Relaxed crystal structures

WN2 (P6422), relaxed in r2SCAN:
{"group": "P6_422", "cell": {"a": 5.807, "c": 6.391}, "sites": [["W", "3c", 0.5, 0, 0], ["N", "6j", 0.2112, 0.4224, 0.5]]}

NiW23N48 (C2), relaxed in r2SCAN:
{"group": "C2", "cell": {"a": 19.982, "b": 11.583, "c": 12.724, "beta": 90.01}, "sites": [["Ni", "2a", 0, 0, 0], ["W", "2a", 0, 0.4943, 0], ["W", "2b", 0, 0.006, 0.5], ["W", "2b", 0, 0.4871, 0.5], ["W", "4c", 0.1178, 0.879, 0.1647], ["W", "4c", 0.1194, 0.6282, 0.3302], ["W", "4c", 0.1226, 0.6171, 0.8288], ["W", "4c", 0.1239, 0.1168, 0.8424], ["W", "4c", 0.124, 0.872, 0.6677], ["W", "4c", 0.1248, 0.361, 0.6688], ["W", "4c", 0.1269, 0.1291, 0.3332], ["W", "4c", 0.1292, 0.3793, 0.1644], ["W", "4c", 0.2454, 0.7478, 0.998], ["W", "4c", 0.2464, 0.7464, 0.5007], ["N", "4c", 0.0451, 0.9114, 0.084], ["N", "4c", 0.0477, 0.5798, 0.4095], ["N", "4c", 0.0487, 0.5871, 0.9106], ["N", "4c", 0.0521, 0.9142, 0.5855], ["N", "4c", 0.0543, 0.0885, 0.9305], ["N", "4c", 0.0546, 0.0975, 0.4183], ["N", "4c", 0.0558, 0.3946, 0.5783], ["N", "4c", 0.057, 0.4024, 0.0769], ["N", "4c", 0.0967, 0.7581, 0.2549], ["N", "4c", 0.1018, 0.2374, 0.7523], ["N", "4c", 0.1041, 0.7386, 0.7395], ["N", "4c", 0.1101, 0.2602, 0.2558], ["N", "4c", 0.1413, 0.0073, 0.2428], ["N", "4c", 0.143, 0.4876, 0.7515], ["N", "4c", 0.1428, 0.9872, 0.7637], ["N", "4c", 0.145, 0.5124, 0.2395], ["N", "4c", 0.1892, 0.6588, 0.4206], ["N", "4c", 0.1894, 0.836, 0.0808], ["N", "4c", 0.1941, 0.6535, 0.9135], ["N", "4c", 0.1976, 0.8474, 0.5834], ["N", "4c", 0.1986, 0.1587, 0.9207], ["N", "4c", 0.1994, 0.3275, 0.5892], ["N", "4c", 0.202, 0.1519, 0.415], ["N", "4c", 0.2035, 0.3434, 0.0854]]}

OsW23N48 (C222), relaxed in r2SCAN:
{"group": "C222", "cell": {"a": 11.614, "b": 20.093, "c": 12.784}, "sites": [["Os", "2a", 0, 0, 0], ["W", "2b", 0, 0.5, 0], ["W", "2c", 0.5, 0, 0.5], ["W", "2d", 0, 0, 0.5], ["W", "4k", 0.25, 0.25, 0.4998], ["W", "4k", 0.25, 0.25, 0.9996], ["W", "8l", 0.1243, 0.1243, 0.166], ["W", "8l", 0.1244, 0.3748, 0.8332], ["W", "8l", 0.1251, 0.1253, 0.6666], ["W", "8l", 0.1261, 0.3756, 0.3326], ["N", "8l", 0.0008, 0.1442, 0.7515], ["N", "8l", 0.0013, 0.3558, 0.2492], ["N", "8l", 0.0892, 0.052, 0.0813], ["N", "8l", 0.0914, 0.0529, 0.5836], ["N", "8l", 0.0917, 0.4474, 0.4165], ["N", "8l", 0.0919, 0.4472, 0.9168], ["N", "8l", 0.1572, 0.1976, 0.5831], ["N", "8l", 0.1577, 0.3025, 0.9164], ["N", "8l", 0.1592, 0.1963, 0.0827], ["N", "8l", 0.1602, 0.3034, 0.416], ["N", "8l", 0.2489, 0.104, 0.2496], ["N", "8l", 0.2492, 0.3939, 0.7493]]}

AgW23N48 (C2), relaxed in r2SCAN:
{"group": "C2", "cell": {"a": 20.092, "b": 11.319, "c": 12.851, "beta": 90.29}, "sites": [["Ag", "2a", 0, 0, 0], ["W", "2a", 0, 0.439, 0], ["W", "2b", 0, 0.4983, 0.5], ["W", "2b", 0, 0.9549, 0.5], ["W", "4c", 0.1152, 0.6178, 0.3121], ["W", "4c", 0.1218, 0.3388, 0.1726], ["W", "4c", 0.1263, 0.3525, 0.6601], ["W", "4c", 0.1256, 0.8286, 0.6668], ["W", "4c", 0.1271, 0.5862, 0.8462], ["W", "4c", 0.1296, 0.0873, 0.8116], ["W", "4c", 0.1325, 0.0917, 0.356], ["W", "4c", 0.1323, 0.8757, 0.1671], ["W", "4c", 0.2467, 0.2244, 0.997], ["W", "4c", 0.2473, 0.7181, 0.48], ["N", "4c", 0.0452, 0.3421, 0.0925], ["N", "4c", 0.0498, 0.5899, 0.41], ["N", "4c", 0.0516, 0.8626, 0.5867], ["N", "4c", 0.0539, 0.0481, 0.4186], ["N", "4c", 0.0562, 0.4045, 0.5778], ["N", "4c", 0.0573, 0.5363, 0.9285], ["N", "4c", 0.0631, 0.031, 0.8859], ["N", "4c", 0.0772, 0.9665, 0.0922], ["N", "4c", 0.0922, 0.7435, 0.227], ["N", "4c", 0.104, 0.2143, 0.7256], ["N", "4c", 0.1049, 0.715, 0.7654], ["N", "4c", 0.1186, 0.2255, 0.276], ["N", "4c", 0.1301, 0.4854, 0.2324], ["N", "4c", 0.1479, 0.4634, 0.7593], ["N", "4c", 0.1586, 0.9614, 0.7304], ["N", "4c", 0.1638, 0.9727, 0.273], ["N", "4c", 0.193, 0.3087, 0.0863], ["N", "4c", 0.1926, 0.7775, 0.5808], ["N", "4c", 0.1943, 0.65, 0.3784], ["N", "4c", 0.1954, 0.1389, 0.9049], ["N", "4c", 0.196, 0.1113, 0.4588], ["N", "4c", 0.1997, 0.6229, 0.9284], ["N", "4c", 0.2009, 0.3347, 0.5781], ["N", "4c", 0.2013, 0.827, 0.0797]]}

AgW23N48 (C2), relaxed in r2SCAN:
{"group": "C2", "cell": {"a": 20.179, "b": 11.638, "c": 12.865, "beta": 90.11}, "sites": [["Ag", "2a", 0, -0.0376, 0], ["W", "2a", 0, 0.467, 0], ["W", "2b", 0, 0.4857, 0.5], ["W", "2b", 0, 0.9519, 0.5], ["W", "4c", 0.1256, 0.5982, 0.3318], ["W", "4c", 0.1189, 0.3415, 0.1738], ["W", "4c", 0.1257, 0.3543, 0.6637], ["W", "4c", 0.1257, 0.8363, 0.6668], ["W", "4c", 0.1285, 0.5938, 0.8411], ["W", "4c", 0.1224, 0.0959, 0.8196], ["W", "4c", 0.1233, 0.0917, 0.3384], ["W", "4c", 0.1388, 0.8478, 0.1683], ["W", "4c", 0.2409, 0.2173, 1.0018], ["W", "4c", 0.2521, 0.7205, 0.4965], ["N", "4c", 0.0466, 0.3754, 0.0917], ["N", "4c", 0.0531, 0.5766, 0.4167], ["N", "4c", 0.0534, 0.8603, 0.5815], ["N", "4c", 0.0515, 0.0431, 0.4152], ["N", "4c", 0.0539, 0.3954, 0.5814], ["N", "4c", 0.0576, 0.5583, 0.9258], ["N", "4c", 0.0487, 0.0621, 0.8884], ["N", "4c", 0.0752, 0.8843, 0.0781], ["N", "4c", 0.1102, 0.722, 0.2449], ["N", "4c", 0.1049, 0.2252, 0.7369], ["N", "4c", 0.1081, 0.7186, 0.759], ["N", "4c", 0.1009, 0.2188, 0.2599], ["N", "4c", 0.1402, 0.4681, 0.2539], ["N", "4c", 0.1463, 0.4707, 0.7556], ["N", "4c", 0.144, 0.9675, 0.74], ["N", "4c", 0.1519, 0.9766, 0.252], ["N", "4c", 0.1894, 0.3055, 0.0895], ["N", "4c", 0.1984, 0.8005, 0.5861], ["N", "4c", 0.1998, 0.6314, 0.4097], ["N", "4c", 0.187, 0.1264, 0.9197], ["N", "4c", 0.1919, 0.1283, 0.4277], ["N", "4c", 0.2015, 0.6272, 0.922], ["N", "4c", 0.1987, 0.3223, 0.5814], ["N", "4c", 0.2131, 0.811, 0.087]]}

NiW23N48 (P1), relaxed in r2SCANh:
{"group": "P1", "cell": {"a": 11.555, "b": 11.567, "c": 12.746, "alpha": 89.83, "beta": 89.89, "gamma": 60.21}, "sites": [["Ni", "1a", 0.2582, 0.7455, 0.0028], ["W", "1a", 0.2482, 0.0011, 0.3311], ["W", "1a", -0.0047, 0.2514, 0.1666], ["W", "1a", 0.2518, 0.75, 0.5003], ["W", "1a", 0.2589, -0.0104, 0.8338], ["W", "1a", 0.0032, 0.238, 0.6705], ["W", "1a", 0.2481, 0.247, 0.0015], ["W", "1a", 0.2481, 0.4987, 0.3369], ["W", "1a", 0.005, 0.7467, 0.164], ["W", "1a", 0.2454, 0.2497, 0.5009], ["W", "1a", 0.2473, 0.5015, 0.8333], ["W", "1a", -0.0025, 0.7591, 0.669], ["W", "1a", 0.7538, 0.748, -0.0035], ["W", "1a", 0.7577, -0.0007, 0.3283], ["W", "1a", 0.4971, 0.2489, 0.1688], ["W", "1a", 0.7565, 0.75, 0.4988], ["W", "1a", 0.7436, 0.0071, 0.8328], ["W", "1a", 0.4944, 0.2539, 0.6662], ["W", "1a", 0.7418, 0.2562, 0.0011], ["W", "1a", 0.7507, 0.5011, 0.3357], ["W", "1a", 0.5014, 0.7511, 0.1684], ["W", "1a", 0.7513, 0.2478, 0.5004], ["W", "1a", 0.7541, 0.496, 0.8323], ["W", "1a", 0.5084, 0.7458, 0.6631], ["N", "1a", 0.1025, 0.1064, 0.2492], ["N", "1a", 0.3912, 0.7182, 0.09], ["N", "1a", 0.286, 0.1062, 0.4154], ["N", "1a", 0.3924, 0.9004, 0.2456], ["N", "1a", 0.0989, 0.2908, 0.081], ["N", "1a", 0.2124, 0.8918, 0.4134], ["N", "1a", 0.1123, 0.0906, 0.7477], ["N", "1a", 0.3992, 0.7118, 0.5798], ["N", "1a", 0.2886, 0.0978, 0.9208], ["N", "1a", 0.4068, 0.883, 0.7529], ["N", "1a", 0.1037, 0.2831, 0.5852], ["N", "1a", 0.2252, 0.8826, 0.9181], ["N", "1a", 0.1079, 0.6035, 0.2514], ["N", "1a", 0.3894, 0.2096, 0.0885], ["N", "1a", 0.2872, 0.6042, 0.4208], ["N", "1a", 0.3944, 0.3882, 0.2565], ["N", "1a", 0.1145, 0.7764, 0.0787], ["N", "1a", 0.2025, 0.3972, 0.4202], ["N", "1a", 0.0963, 0.6224, 0.7639], ["N", "1a", 0.3891, 0.2125, 0.5848], ["N", "1a", 0.2867, 0.6033, 0.9163], ["N", "1a", 0.39, 0.4036, 0.7442], ["N", "1a", 0.1089, 0.7921, 0.5875], ["N", "1a", 0.2161, 0.3857, 0.9164], ["N", "1a", 0.6109, 0.1017, 0.2471], ["N", "1a", 0.901, 0.7075, 0.0786], ["N", "1a", 0.7928, 0.1072, 0.4112], ["N", "1a", 0.903, 0.897, 0.243], ["N", "1a", 0.5958, 0.2945, 0.0827], ["N", "1a", 0.7237, 0.8905, 0.4127], ["N", "1a", 0.5948, 0.113, 0.7544], ["N", "1a", 0.9008, 0.7107, 0.5847], ["N", "1a", 0.7819, 0.1129, 0.9161], ["N", "1a", 0.8852, 0.9081, 0.7438], ["N", "1a", 0.6049, 0.2834, 0.5802], ["N", "1a", 0.7119, 0.8959, 0.9156], ["N", "1a", 0.6045, 0.6063, 0.2544], ["N", "1a", 0.8858, 0.2149, 0.0858], ["N", "1a", 0.7938, 0.6059, 0.4171], ["N", "1a", 0.8928, 0.3952, 0.2509], ["N", "1a", 0.6131, 0.7815, 0.0809], ["N", "1a", 0.7141, 0.3959, 0.422], ["N", "1a", 0.6184, 0.5966, 0.7399], ["N", "1a", 0.893, 0.2042, 0.5873], ["N", "1a", 0.7922, 0.6055, 0.9109], ["N", "1a", 0.9028, 0.3784, 0.7588], ["N", "1a", 0.6094, 0.7927, 0.5798], ["N", "1a", 0.7033, 0.4022, 0.9197]]}

CoW23N48 (C2), relaxed in r2SCAN:
{"group": "C2", "cell": {"a": 19.974, "b": 11.584, "c": 12.729, "beta": 90.08}, "sites": [["Co", "2a", 0, 0, 0], ["W", "2a", 0, 0.4939, 0], ["W", "2b", 0, 0.0013, 0.5], ["W", "2b", 0, 0.4926, 0.5], ["W", "4c", 0.1197, 0.6301, 0.3293], ["W", "4c", 0.1196, 0.8793, 0.1622], ["W", "4c", 0.1215, 0.1178, 0.8403], ["W", "4c", 0.1244, 0.3631, 0.6685], ["W", "4c", 0.1242, 0.6169, 0.831], ["W", "4c", 0.1247, 0.871, 0.6682], ["W", "4c", 0.1267, 0.1269, 0.3337], ["W", "4c", 0.1279, 0.3782, 0.1665], ["W", "4c", 0.2474, 0.7465, 0.5006], ["W", "4c", 0.2479, 0.7475, 0.9982], ["N", "4c", 0.0481, 0.5853, 0.4102], ["N", "4c", 0.0483, 0.9138, 0.0776], ["N", "4c", 0.0501, 0.086, 0.9252], ["N", "4c", 0.0506, 0.5866, 0.9134], ["N", "4c", 0.0526, 0.9095, 0.5849], ["N", "4c", 0.0542, 0.0928, 0.4177], ["N", "4c", 0.0553, 0.4001, 0.5791], ["N", "4c", 0.0553, 0.4016, 0.0798], ["N", "4c", 0.0973, 0.7584, 0.2511], ["N", "4c", 0.1004, 0.2386, 0.7506], ["N", "4c", 0.1057, 0.7389, 0.7427], ["N", "4c", 0.1093, 0.2589, 0.2578], ["N", "4c", 0.142, 0.0065, 0.242], ["N", "4c", 0.1423, 0.9894, 0.7612], ["N", "4c", 0.144, 0.4878, 0.7528], ["N", "4c", 0.1442, 0.5112, 0.2413], ["N", "4c", 0.1901, 0.6614, 0.4185], ["N", "4c", 0.1923, 0.8362, 0.0811], ["N", "4c", 0.1949, 0.1592, 0.921], ["N", "4c", 0.1963, 0.6522, 0.9153], ["N", "4c", 0.1982, 0.3293, 0.5877], ["N", "4c", 0.1987, 0.8458, 0.5848], ["N", "4c", 0.2013, 0.15, 0.4165], ["N", "4c", 0.2018, 0.3426, 0.0867]]}

MnW23N48 (C222), relaxed in r2SCAN:
{"group": "C222", "cell": {"a": 11.588, "b": 19.993, "c": 12.742}, "sites": [["Mn", "2a", 0, 0, 0], ["W", "2b", 0, 0.5, 0], ["W", "2c", 0.5, 0, 0.5], ["W", "2d", 0, 0, 0.5], ["W", "4k", 0.25, 0.25, 0.5003], ["W", "4k", 0.25, 0.25, 0.9987], ["W", "8l", 0.1203, 0.1211, 0.1617], ["W", "8l", 0.1205, 0.3741, 0.8325], ["W", "8l", 0.1271, 0.1257, 0.667], ["W", "8l", 0.1322, 0.3776, 0.3305], ["N", "8l", 0.0063, 0.1426, 0.7574], ["N", "8l", 0.0096, 0.3559, 0.2452], ["N", "8l", 0.0843, 0.0495, 0.0766], ["N", "8l", 0.0917, 0.0533, 0.5835], ["N", "8l", 0.0925, 0.4471, 0.9168], ["N", "8l", 0.0925, 0.4481, 0.4156], ["N", "8l", 0.153, 0.1997, 0.5837], ["N", "8l", 0.1553, 0.3011, 0.9149], ["N", "8l", 0.1609, 0.1939, 0.0805], ["N", "8l", 0.1651, 0.3055, 0.4151], ["N", "8l", 0.2418, 0.0995, 0.2492], ["N", "8l", 0.2421, 0.3926, 0.7439]]}

RuW23N48 (C222), relaxed in r2SCAN:
{"group": "C222", "cell": {"a": 11.611, "b": 20.083, "c": 12.775}, "sites": [["Ru", "2a", 0, 0, 0], ["W", "2b", 0, 0.5, 0], ["W", "2c", 0.5, 0, 0.5], ["W", "2d", 0, 0, 0.5], ["W", "4k", 0.25, 0.25, 0.5], ["W", "4k", 0.25, 0.25, 0.9994], ["W", "8l", 0.1233, 0.1238, 0.1651], ["W", "8l", 0.1234, 0.3747, 0.833], ["W", "8l", 0.1259, 0.1252, 0.6667], ["W", "8l", 0.1275, 0.3759, 0.3324], ["N", "8l", 0.0027, 0.1438, 0.7532], ["N", "8l", 0.0034, 0.3557, 0.2482], ["N", "8l", 0.0901, 0.0516, 0.0811], ["N", "8l", 0.0914, 0.053, 0.5835], ["N", "8l", 0.0918, 0.4475, 0.4163], ["N", "8l", 0.0919, 0.4472, 0.9168], ["N", "8l", 0.1566, 0.1979, 0.5834], ["N", "8l", 0.1575, 0.3023, 0.916], ["N", "8l", 0.1593, 0.1961, 0.0823], ["N", "8l", 0.1608, 0.3037, 0.4161], ["N", "8l", 0.2471, 0.1036, 0.2502], ["N", "8l", 0.2471, 0.3939, 0.7477]]}
